Relaxed structures from a DFT study of interstitial H near the interface of amorphous HfO2 on amorphous In3GaZn2O8

They can include metastable forms and reference structures, such as a clean host or a free molecule. Learned potentials proposed many of the starting structures, and made any amorphous part.

A periodic cell (Ga20HHf80In60O320Zn40, charge -1), relaxed in HSE06:
521
Lattice="11 11 0 -11 11 0 0 0 26.6804" pbc="T T T"
O 4.303 5.757 0.29
In 1.708 9.229 0.263
O 4.324 16.815 0.336
In 1.701 20.259 0.267
O 5.032 11.024 0.522
O -5.958 11.073 0.532
Ga 0.797 4.078 0.747
O -7.537 8.311 0.721
O 3.466 8.269 0.699
Ga 0.812 15.078 0.75
O -0.537 5.388 0.9
O -0.508 16.403 0.909
In -1.362 1.807 0.958
In -1.369 12.834 0.973
O 0.393 7.77 1.111
Zn 5.061 12.874 1.101
Zn -5.872 12.951 1.149
O 0.381 18.812 1.114
O -3.992 16.307 1.34
O -3.983 5.313 1.43
Zn 6.873 7.346 1.37
Zn -4.117 7.394 1.431
O -3.595 9.727 1.496
O 7.419 9.686 1.45
O -2.169 18.366 1.51
O -2.166 7.372 1.578
In -1.404 9.407 1.803
In -1.406 20.382 1.802
O 0.581 2.583 1.897
In -6.127 9.546 1.945
In 4.856 9.5 1.94
O 0.697 10.2 1.893
In 1.905 11.929 1.919
In -9.09 11.952 1.915
O 0.619 13.576 1.899
O 0.692 21.232 1.901
O 1.899 5.059 1.962
O 1.917 16.076 1.958
In 3.649 6.503 2.085
In 3.631 17.55 2.117
Zn 7.211 11.407 2.317
In -2.121 5.274 2.354
Ga 0.723 6.466 2.405
Zn -3.765 11.443 2.436
O 3.559 13.147 2.432
O -7.444 13.156 2.427
Zn 5.904 15.123 2.411
In -2.159 16.287 2.352
Ga 0.684 17.461 2.38
O -1.747 11.409 2.494
O 9.229 11.402 2.485
O 6.435 13.278 2.516
O -4.54 13.299 2.579
O 5.366 7.611 2.726
Zn -4.9 15.224 2.687
O -1.838 3.213 2.78
O -5.641 7.639 2.76
O -1.789 14.208 2.762
O -7.887 10.417 2.913
O 3.114 10.399 2.908
Zn 3.002 14.821 3.245
Zn 3.01 3.811 3.267
O 2.111 7.365 3.253
O 2.069 18.356 3.264
O 4.525 5.05 3.437
O 4.589 16.041 3.428
O 5.768 10.679 3.548
O -5.256 10.7 3.581
O -0.598 17.026 3.608
O -0.518 5.971 3.653
In 1.523 9.256 3.693
In 1.538 20.268 3.692
Zn 4.213 11.83 3.833
Zn -6.799 11.862 3.843
O -0.755 9.102 3.894
O -0.725 20.139 3.908
In -0.01 3.382 3.999
Zn 7.752 13.445 3.974
In -0.01 14.322 4.014
O -3.567 16.11 3.996
Zn -3.217 13.565 4.065
O -3.113 5.631 4.247
O 0.647 1.321 4.314
O 0.656 12.259 4.32
In -1.086 11.125 4.546
In 9.945 11.153 4.535
In 5.757 6.525 4.626
In -5.246 6.577 4.653
In -1.786 7.394 4.673
O 7.318 8.037 4.739
O 1.832 14.999 4.737
O 1.842 3.973 4.773
In -1.657 18.492 4.818
O -3.743 8.101 4.856
O -3.014 11.706 4.949
O 7.996 11.666 4.936
In -4.394 9.936 5.339
In 6.643 9.863 5.291
O -7.545 12.321 5.507
O 3.466 12.293 5.495
O -1.2 3.7 5.649
O 3.827 6.89 5.665
O -9.17 9.274 5.741
O 1.842 9.289 5.743
O 7.066 14.096 5.689
O -1.209 14.617 5.671
H -1.907 16.996 5.706
O 3.812 17.891 5.666
Ga -2.916 4.66 5.863
O -3.9 14.093 5.855
Ga -2.926 15.724 5.888
In 2.611 5.249 6.217
In 2.588 16.245 6.21
O -6.288 9.692 6.337
O 4.744 9.68 6.296
In 1.53 12.065 6.257
In -9.488 12.187 6.257
O -4.695 5.519 6.352
O -4.63 16.596 6.383
Ga -7.672 8.449 6.512
Ga 3.351 8.448 6.508
O -0.361 10.997 6.544
O 10.662 11.055 6.545
O -1.111 7.897 6.555
O -1.116 19.057 6.75
Ga -6.782 11.387 6.913
Ga 4.273 11.38 6.889
In 7.614 12.403 6.942
Zn -5.481 14.562 6.928
Zn 5.505 14.595 6.882
Zn 0.311 9.133 6.974
In -3.38 12.386 7.021
Zn 0.372 20.211 7.058
O -3.547 10.314 7.19
O 7.405 10.335 7.179
O -5.46 12.52 7.424
O 5.561 12.565 7.392
O 3.858 4.273 7.502
O -2.202 5.311 7.466
O 1.031 5.504 7.484
O 3.822 15.254 7.493
O 0.993 16.491 7.461
In -0.436 3.985 7.67
In -0.412 14.914 7.669
O -2.266 16.133 7.766
O 0.842 2.277 7.939
O -8.308 11.294 7.907
O 2.76 11.255 7.903
O 0.862 13.202 7.924
Ga -1.87 7.047 7.958
Ga -1.834 17.934 7.979
O -1.938 2.304 8.059
Zn -4.646 6.068 8.168
O 2.846 8.082 8.247
O -1.918 13.258 8.165
Zn -4.654 17.047 8.206
O 2.776 19.101 8.24
In -0.672 11.521 8.592
In 10.299 11.589 8.578
O -3.477 7.561 8.754
O 6.326 15.091 8.807
O -3.444 18.524 8.778
O 0.524 9.723 8.856
O -4.707 15.022 8.86
O 0.505 20.807 8.936
Zn 1.483 6.707 8.979
Zn 1.472 17.691 8.97
In 7.056 9.624 9.074
In -3.964 9.721 9.116
O -0.592 6.998 9.292
O -0.554 18.003 9.322
Zn -5.601 12.293 9.434
Zn 5.42 12.302 9.401
Zn -8.879 12.911 9.371
Zn 2.146 12.903 9.362
In -8.351 9.788 9.539
In 2.646 9.765 9.516
In 4.303 15.459 9.542
In 4.292 4.443 9.568
O -6.099 10.341 9.601
O 5.037 10.368 9.567
O -3.756 11.937 9.643
In -2.989 3.354 9.742
O -1.902 9.981 9.738
O 9.039 10.043 9.736
O 7.287 12.258 9.721
In -2.889 14.533 9.659
O -0.977 4.226 9.794
O -5.753 6.423 9.826
O -0.827 15.227 9.843
O 5.283 6.391 9.857
O -7.027 13.434 9.899
O 3.994 13.446 9.886
O 2.662 5.642 10.258
Ga -0.471 8.771 10.263
O 2.653 16.629 10.252
Ga -0.481 19.801 10.268
O -0.588 1.2 10.53
O -0.544 12.151 10.539
O 1.328 7.999 10.723
O 2.336 11.421 10.738
O 1.355 19.013 10.728
Ga -1.211 5.892 10.784
O -8.683 11.44 10.767
Ga -1.13 16.913 10.808
In -4.003 7.059 10.965
In 7.037 7.052 10.989
In 3.788 7.161 11.143
In 3.752 18.176 11.13
O 1.642 2.956 11.197
O -3.007 5.264 11.162
O -4.368 9.074 11.16
O 6.664 9.066 11.164
In -2.476 11.575 11.214
In 8.506 11.575 11.247
O 1.672 13.929 11.215
O -2.931 16.276 11.152
O -1.837 7.644 11.338
O -1.81 18.665 11.342
O 3.588 9.128 11.531
Ga -5.86 10.114 11.55
Ga 5.176 10.114 11.53
In -0.4 3.024 11.586
O -7.447 9.125 11.632
O -2.521 13.701 11.638
In -0.379 13.994 11.567
O -2.496 2.701 11.768
Zn -10.253 11.38 11.846
Zn 0.785 11.362 11.87
In -7.445 12.905 11.934
In 3.57 12.904 11.923
O 4.046 4.056 12.11
In 2.03 4.772 12.116
O -0.174 9.668 12.108
O 4.055 15.054 12.114
In 2.043 15.758 12.12
O -0.184 20.681 12.093
O -0.132 5.218 12.173
O -5.58 11.872 12.222
O 5.43 11.868 12.222
O -0.096 16.227 12.205
O -5.596 6.745 12.541
O 5.431 6.738 12.547
In 1.321 8.296 12.794
In 1.345 19.324 12.793
Zn -2.962 4.209 12.899
Zn -2.932 15.168 12.872
O -2.919 10.718 13.014
O 8.071 10.702 13.033
In -1.876 8.799 13.077
In -1.859 19.8 13.095
O -0.17 1.516 13.164
O 2.616 6.582 13.17
O -0.181 12.522 13.158
O 2.595 17.575 13.194
Ga 4.993 5.083 13.262
Ga 4.978 16.096 13.272
O -8.372 12.008 13.585
O 2.609 11.983 13.554
O 5.213 9.849 13.676
O -5.779 9.857 13.691
O -4.584 15.083 13.782
O 6.391 15.09 13.806
O -0.303 7.473 13.866
O -0.284 18.492 13.873
O 1.236 3.93 13.96
Zn -5.127 8.041 13.975
Zn 5.883 8.043 13.98
O 1.255 14.921 13.976
O -3.264 7.766 14.114
O 7.745 7.75 14.104
Hf -4.627 11.416 14.204
Hf 6.365 11.412 14.212
Zn -7.613 10.364 14.337
Zn 3.38 10.355 14.33
O -1.814 4.593 14.419
Hf -0.035 5.567 14.377
O -1.784 15.566 14.395
Hf -0.011 16.576 14.373
Hf 1.196 2.028 14.69
O -8.759 8.77 14.669
O 2.244 8.753 14.654
Zn -1.206 11.719 14.693
Zn 9.79 11.741 14.7
Hf 1.197 13.024 14.685
O 4.335 5.293 14.997
O 4.326 16.3 15.011
O -5.78 12.926 15.087
O 5.21 12.922 15.098
Hf 3.141 6.986 15.345
Hf 3.138 17.993 15.349
O 0.496 10.935 15.383
O -10.505 10.957 15.399
O -2.917 11.44 15.389
O 8.078 11.456 15.394
Zn -2.711 6.724 15.575
Zn -2.7 17.723 15.573
O -0.554 2.449 15.667
O -6.103 7.976 15.675
O 4.899 7.971 15.671
O -0.545 13.422 15.672
O 1.486 5.913 15.822
Hf -5.162 14.895 15.76
Hf 5.819 14.897 15.776
O 1.495 16.907 15.832
O -5.124 10.778 16.194
O 5.87 10.769 16.189
O -8.532 13.392 16.234
O 2.468 13.365 16.233
O -0.99 16.946 16.241
O -0.996 5.95 16.256
O -7.873 10.727 16.295
O 3.125 10.714 16.285
Hf -1.752 3.866 16.44
O -4.046 5.45 16.386
O -3.503 13.804 16.373
O 7.48 13.808 16.392
Hf -1.732 14.858 16.423
O -4.04 16.453 16.374
Hf -9.618 9.741 16.675
Hf 1.377 9.736 16.677
Hf -6.648 12.224 16.844
Hf 4.343 12.21 16.851
O -3.362 7.94 17.07
O 7.643 7.941 17.064
Hf -5.189 8.942 17.202
Hf 5.813 8.935 17.201
O 2.49 7.832 17.266
Hf -3.215 11.918 17.312
Hf 7.781 11.921 17.32
O -6.308 14.39 17.332
O 4.658 14.394 17.343
O 2.486 18.832 17.269
O -0.204 8.295 17.381
O -0.203 19.294 17.381
O 0.131 4.12 17.603
Hf 0.642 6.421 17.643
O 0.145 15.119 17.591
Hf 0.652 17.423 17.645
O -1.531 10.692 17.668
O 9.467 10.694 17.671
Hf 2.008 3.322 17.913
Hf 2.023 14.321 17.907
O -1.756 2.089 18.243
O -2.371 4.664 18.221
O -1.751 13.087 18.239
O -2.358 15.662 18.2
Hf -1.959 8.817 18.344
O -5.052 12.275 18.327
O 5.943 12.277 18.331
Hf -3.909 17.025 18.342
Hf -1.957 19.817 18.343
Hf -3.923 6.031 18.351
O -5.689 7.401 18.436
O 5.31 7.399 18.431
O -6.502 9.9 18.531
O 4.495 9.904 18.521
O -3.778 10.029 18.526
O 7.219 10.027 18.523
O -9.71 10.681 18.473
O 1.288 10.685 18.469
O 2.178 5.192 18.704
O -7.633 12.905 18.676
O 3.363 12.894 18.682
O 2.185 16.187 18.714
O 0.898 2.139 19.123
O 0.901 13.148 19.123
Hf -0.514 0.576 19.227
Hf -0.513 11.579 19.224
O -5.019 15.821 19.319
O 5.971 15.818 19.324
Hf -0.956 3.69 19.437
Hf -7.372 8.158 19.407
Hf 3.619 8.158 19.389
Hf -5.752 14.006 19.442
Hf -0.945 14.689 19.426
O -0.318 5.894 19.503
O -2.658 7.201 19.502
Hf 5.237 14.004 19.455
O -0.306 16.89 19.501
O -2.646 18.195 19.492
O 1.505 7.739 19.752
O 1.516 18.735 19.758
O -0.983 9.504 19.994
Hf -5.104 10.706 20.033
Hf 5.889 10.704 20.03
O -0.98 20.5 19.996
Hf -8.502 11.69 20.084
Hf 2.494 11.693 20.096
O -4.172 13.457 20.51
O 6.824 13.463 20.517
Hf 1.526 5.797 20.63
O 3.624 6.569 20.645
Hf 1.534 16.792 20.638
O -1.167 1.953 20.699
O -2.288 4.514 20.736
O -8.281 9.732 20.746
O 2.713 9.73 20.741
O -6.485 12.044 20.722
O 4.513 12.048 20.729
O -1.168 12.957 20.695
O -2.29 15.513 20.709
O 3.631 17.565 20.662
O -5.933 9.041 20.916
O 5.063 9.038 20.903
O 0.485 4.006 21.025
O -10.362 11.199 20.998
O 0.634 11.202 21.001
O 0.481 15.008 21.034
Hf -1.706 6.358 21.142
O -6.706 14.699 21.136
Hf -1.692 17.348 21.135
Hf 0.702 9.092 21.192
O 4.299 14.701 21.163
Hf 0.711 20.089 21.192
O -3.683 10.647 21.391
O 7.318 10.644 21.376
O -8.701 12.938 21.709
O 2.295 12.939 21.722
O 0.1 6.996 21.876
O 0.112 17.994 21.878
Hf -3.506 14.506 21.995
Hf 7.476 14.511 22.006
Hf 0.318 2.16 22.074
O -2.96 7.624 22.106
Hf 0.308 13.161 22.082
O -2.947 18.615 22.091
Hf 4.389 5.504 22.219
Hf 4.384 16.506 22.248
O -4.599 5.229 22.398
O -4.594 16.22 22.375
O 2.249 5.654 22.524
O 2.254 16.647 22.54
Hf 3.895 9.149 22.596
Hf -7.096 9.167 22.611
Hf -6.847 13.164 22.645
Hf -2.794 9.536 22.677
Hf 8.211 9.529 22.655
Hf 4.147 13.16 22.664
O 1.955 8.576 22.82
O -0.778 9.413 22.799
O 1.967 19.581 22.825
O -0.772 20.407 22.791
O -2.154 5.375 23.079
O 4.202 11.044 23.117
O -6.793 11.064 23.125
O -2.146 16.354 23.052
O -4.807 13.374 23.243
O -2.11 2.629 23.268
O -6.208 7.395 23.277
O 4.785 7.379 23.257
O 6.186 13.37 23.258
O -2.095 13.62 23.263
O 4.025 4.061 23.616
O 0.586 0.693 23.711
O 0.592 11.691 23.721
O 4.034 15.06 23.655
O 0.416 3.265 23.809
Hf -3.744 6.607 23.807
Hf 1.333 6.879 23.815
O 0.424 14.261 23.816
Hf -3.736 17.593 23.791
Hf 1.348 17.884 23.825
O 7.271 8.657 24.246
O -2.378 10.926 24.246
O 8.615 10.921 24.23
O -3.721 8.661 24.278
Hf -1.292 4.223 24.547
Hf -1.285 15.231 24.546
O 3.204 12.826 24.564
O -7.806 12.854 24.553
Hf -0.49 10.265 24.695
Hf -3.462 12.715 24.661
Hf 7.539 12.705 24.663
Hf -0.491 21.254 24.682
O 3.744 9.205 24.834
O -0.082 5.926 24.904
O -7.238 9.242 24.856
O -4.856 11.207 24.936
O 6.132 11.21 24.94
O -0.058 16.918 24.901
O -5.253 5.834 25.013
O 5.756 5.814 24.984
O 2.794 6.317 25.02
O 2.814 17.338 25.044
O 0.576 8.516 25.239
O 0.593 19.521 25.234
Hf 1.156 1.91 25.253
Hf 4.121 11.117 25.262
Hf -6.865 11.163 25.28
Hf 1.164 12.916 25.26
O -2.977 14.531 25.444
O -2.566 17.27 25.434
O -2.987 3.524 25.458
O -2.6 6.262 25.486
Hf 3.823 4.318 25.586
Hf -6.511 7.431 25.604
Hf 4.48 7.385 25.574
Hf 3.839 15.376 25.621
Hf -3.703 9.938 26.105
Hf 7.295 9.902 26.068
O -0.154 0.573 26.185
O -0.431 3.12 26.196
O -1.709 9.171 26.232
O -0.15 11.585 26.194
O -0.421 14.132 26.204
O -1.705 20.167 26.194
O 2.131 3.523 26.273
Zn -4.241 4.706 26.301
O -5.758 14.136 26.324
O 2.15 14.536 26.269
Zn -4.309 15.629 26.288
Hf -0.988 7.121 26.364
O 5.245 14.235 26.45
Hf -0.986 18.123 26.353
O 6.029 8.319 26.537
O -8.631 11.313 26.495
O 2.374 11.286 26.498
O -4.961 8.339 26.582
O -3.031 11.993 26.607
O 7.958 11.979 26.611
